Relaxed surfaces of SiC (P63mc)

Miller indices refer to the conventional cell with roughly a = 3.0 Å, c = 30.0 Å. A slab's termination, or an adsorbate's site, needn't be the most stable one. Unless it was free, the lattice is the bulk crystal's, which may come from another functional.

A (11-20) slab (132 C and 132 Si atoms), relaxed in r2SCAN+rVV10 with the first 120 atoms held:
264
Lattice="5.282 0 0 0 29.9709 0 0 0 28.9677" pbc="T T F"
Si 2.641 -0.001 11.434
C 2.641 1.873 11.434
Si 4.402 2.496 11.434
C 4.402 4.374 11.434
Si 2.641 4.994 11.434
C 2.641 6.873 11.434
Si 4.402 7.493 11.434
C 4.402 9.371 11.434
Si 2.641 9.992 11.434
C 2.641 11.87 11.434
Si 4.402 12.491 11.434
C 4.402 14.369 11.434
Si 2.641 14.985 11.434
C 2.641 16.859 11.434
Si 0.88 17.481 11.434
C 0.88 19.36 11.434
Si 2.641 19.979 11.434
C 2.641 21.858 11.434
Si 0.88 22.478 11.434
C 0.88 24.357 11.434
Si 2.641 24.977 11.434
C 2.641 26.856 11.434
Si 0.88 27.476 11.434
C 0.88 29.355 11.434
Si 0 -0.001 12.959
C 0 1.873 12.959
Si 1.761 2.496 12.959
C 1.761 4.374 12.959
Si 0 4.994 12.959
C 0 6.873 12.959
Si 1.761 7.493 12.959
C 1.761 9.371 12.959
Si 0 9.992 12.959
C 0 11.87 12.959
Si 1.761 12.491 12.959
C 1.761 14.369 12.959
Si 0 14.985 12.959
C 0 16.859 12.959
Si 3.521 17.481 12.959
C 3.521 19.36 12.959
Si 0 19.979 12.959
C 0 21.858 12.959
Si 3.521 22.478 12.959
C 3.521 24.357 12.959
Si 0 24.977 12.959
C 0 26.856 12.959
Si 3.521 27.476 12.959
C 3.521 29.355 12.959
Si 2.641 -0.001 14.484
C 2.641 1.873 14.484
Si 4.402 2.496 14.484
C 4.402 4.374 14.484
Si 2.641 4.994 14.484
C 2.641 6.873 14.484
Si 4.402 7.493 14.484
C 4.402 9.371 14.484
Si 2.641 9.992 14.484
C 2.641 11.87 14.484
Si 4.402 12.491 14.484
C 4.402 14.369 14.484
Si 2.641 14.985 14.484
C 2.641 16.859 14.484
Si 0.88 17.481 14.484
C 0.88 19.36 14.484
Si 2.641 19.979 14.484
C 2.641 21.858 14.484
Si 0.88 22.478 14.484
C 0.88 24.357 14.484
Si 2.641 24.977 14.484
C 2.641 26.856 14.484
Si 0.88 27.476 14.484
C 0.88 29.355 14.484
Si 0 -0.001 16.009
C 0 1.873 16.009
Si 1.761 2.496 16.009
C 1.761 4.374 16.009
Si 0 4.994 16.009
C 0 6.873 16.009
Si 1.761 7.493 16.009
C 1.761 9.371 16.009
Si 0 9.992 16.009
C 0 11.87 16.009
Si 1.761 12.491 16.009
C 1.761 14.369 16.009
Si 0 14.985 16.009
C 0 16.859 16.009
Si 3.521 17.481 16.009
C 3.521 19.36 16.009
Si 0 19.979 16.009
C 0 21.858 16.009
Si 3.521 22.478 16.009
C 3.521 24.357 16.009
Si 0 24.977 16.009
C 0 26.856 16.009
Si 3.521 27.476 16.009
C 3.521 29.355 16.009
Si 2.641 -0.001 17.533
C 2.641 1.873 17.533
Si 4.402 2.496 17.533
C 4.402 4.374 17.533
Si 2.641 4.994 17.533
C 2.641 6.873 17.533
Si 4.402 7.493 17.533
C 4.402 9.371 17.533
Si 2.641 9.992 17.533
C 2.641 11.87 17.533
Si 4.402 12.491 17.533
C 4.402 14.369 17.533
Si 2.641 14.985 17.533
C 2.641 16.859 17.533
Si 0.88 17.481 17.533
C 0.88 19.36 17.533
Si 2.641 19.979 17.533
C 2.641 21.858 17.533
Si 0.88 22.478 17.533
C 0.88 24.357 17.533
Si 2.641 24.977 17.533
C 2.641 26.856 17.533
Si 0.88 27.476 17.533
C 0.88 29.355 17.533
C 0.002 1.852 6.768
C 1.766 4.306 6.832
C 0.01 6.801 6.83
C 1.76 9.302 6.831
C 0.011 11.804 6.83
C 5.28 16.837 6.768
C 3.516 19.292 6.832
C 5.272 21.786 6.83
C 3.522 24.287 6.831
C 5.271 26.789 6.83
C 1.753 14.313 6.852
C 3.529 29.298 6.852
Si 5.103 0.119 7.011
Si 1.595 2.582 7.037
Si 0.17 5.071 7.004
Si 1.601 7.574 7.01
Si 0.17 10.076 7.01
Si 1.595 12.584 7.023
Si 0.179 15.104 7.011
Si 3.687 17.567 7.037
Si 5.112 20.057 7.004
Si 3.681 22.559 7.01
Si 5.112 25.061 7.01
Si 3.687 27.57 7.023
C 2.66 1.851 8.345
Si 4.413 2.487 8.284
C 4.4 4.357 8.34
Si 2.648 4.976 8.303
C 2.654 6.851 8.34
Si 4.403 7.474 8.302
C 4.397 9.35 8.337
Si 2.647 9.975 8.303
C 2.656 11.852 8.338
Si 4.406 12.476 8.303
C 4.405 14.352 8.326
Si 2.655 14.971 8.318
C 2.622 16.836 8.345
Si 0.869 17.473 8.284
C 0.882 19.342 8.34
Si 2.634 19.962 8.303
C 2.628 21.837 8.34
Si 0.878 22.459 8.302
C 0.885 24.336 8.337
Si 2.635 24.96 8.303
C 2.626 26.837 8.338
Si 0.876 27.462 8.303
C 0.877 29.338 8.326
Si 2.627 29.957 8.318
Si 5.27 0.005 9.902
C 5.273 1.881 9.883
Si 1.762 2.499 9.901
C 1.778 4.379 9.892
Si 0.007 4.996 9.9
C 5.271 6.878 9.891
Si 1.76 7.495 9.898
C 1.776 9.377 9.89
Si 0.005 9.993 9.899
C 5.271 11.876 9.891
Si 1.76 12.492 9.9
C 1.779 14.372 9.894
Si 0.012 14.99 9.902
C 0.009 16.866 9.883
Si 3.52 17.484 9.901
C 3.504 19.365 9.892
Si 5.275 19.981 9.9
C 0.011 21.863 9.891
Si 3.522 22.48 9.898
C 3.506 24.363 9.89
Si 5.277 24.979 9.899
C 0.011 26.862 9.891
Si 3.522 27.477 9.9
C 3.503 29.358 9.894
Si 5.27 0.005 19.066
C 5.273 1.881 19.085
Si 1.762 2.499 19.066
C 1.778 4.379 19.076
Si 0.007 4.996 19.068
C 5.271 6.878 19.076
Si 1.76 7.495 19.07
C 1.776 9.377 19.078
Si 0.005 9.993 19.069
C 5.271 11.876 19.077
Si 1.76 12.492 19.067
C 1.779 14.372 19.074
Si 0.012 14.99 19.066
C 0.009 16.866 19.085
Si 3.52 17.484 19.066
C 3.504 19.365 19.076
Si 5.275 19.981 19.068
C 0.011 21.863 19.076
Si 3.522 22.48 19.07
C 3.506 24.363 19.078
Si 5.277 24.979 19.069
C 0.011 26.862 19.077
Si 3.522 27.477 19.067
C 3.503 29.358 19.074
C 2.66 1.851 20.623
C 4.4 4.357 20.627
C 2.654 6.851 20.628
C 4.397 9.35 20.631
C 2.656 11.852 20.63
C 4.405 14.352 20.641
C 2.622 16.836 20.623
C 0.882 19.342 20.627
C 2.628 21.837 20.628
C 0.885 24.336 20.631
C 2.626 26.837 20.63
C 0.877 29.338 20.641
Si 4.413 2.487 20.683
Si 2.648 4.976 20.664
Si 4.403 7.474 20.666
Si 2.647 9.975 20.665
Si 4.406 12.476 20.665
Si 2.655 14.971 20.65
Si 0.869 17.473 20.683
Si 2.634 19.962 20.664
Si 0.878 22.459 20.666
Si 2.635 24.96 20.665
Si 0.876 27.462 20.665
Si 2.627 29.957 20.65
Si 1.595 2.582 21.931
Si 1.595 12.584 21.944
Si 3.687 17.567 21.931
Si 3.687 27.57 21.944
Si 5.103 0.119 21.957
Si 0.17 5.071 21.964
Si 1.601 7.574 21.958
Si 0.17 10.076 21.958
Si 0.179 15.104 21.957
Si 5.112 20.057 21.964
Si 3.681 22.559 21.958
Si 5.112 25.061 21.958
C 1.766 4.306 22.135
C 0.01 6.801 22.137
C 1.76 9.302 22.137
C 0.011 11.804 22.138
C 1.753 14.313 22.115
C 3.516 19.292 22.135
C 5.272 21.786 22.137
C 3.522 24.287 22.137
C 5.271 26.789 22.138
C 3.529 29.298 22.115
C 0.002 1.852 22.2
C 5.28 16.837 22.2
